Relaxed structures: Fm-3m Cu(111) on P63/mmc BN(0001)

1 cell of Cu(111) on 1 of BN(0001), with [01-1] along [11-20]; the film is strained by −0.9% and −0.9% in the plane and +0.5% along its normal. The learned potential PET-MAD placed the film on the substrate, for up to three pairs of terminations. DFT then relaxed up to 6 Å on each side of the interface, with the rest of the substrate held and the rest of the film rigid, and the same atoms of each slab alone.

The strained slab of Fm-3m Cu(111) alone (Cu6), relaxed in r2SCAN+rVV10:
6
Lattice="2.5023 0 0 -1.2511 2.1671 0 0 0 24" pbc="T T F"
Cu 0 1.483 6.861
Cu -0.002 0.04 8.905
Cu 1.267 0.753 10.964
Cu 0.027 1.471 13.02
Cu 0.031 0.018 15.063
Cu 1.282 0.741 17.104
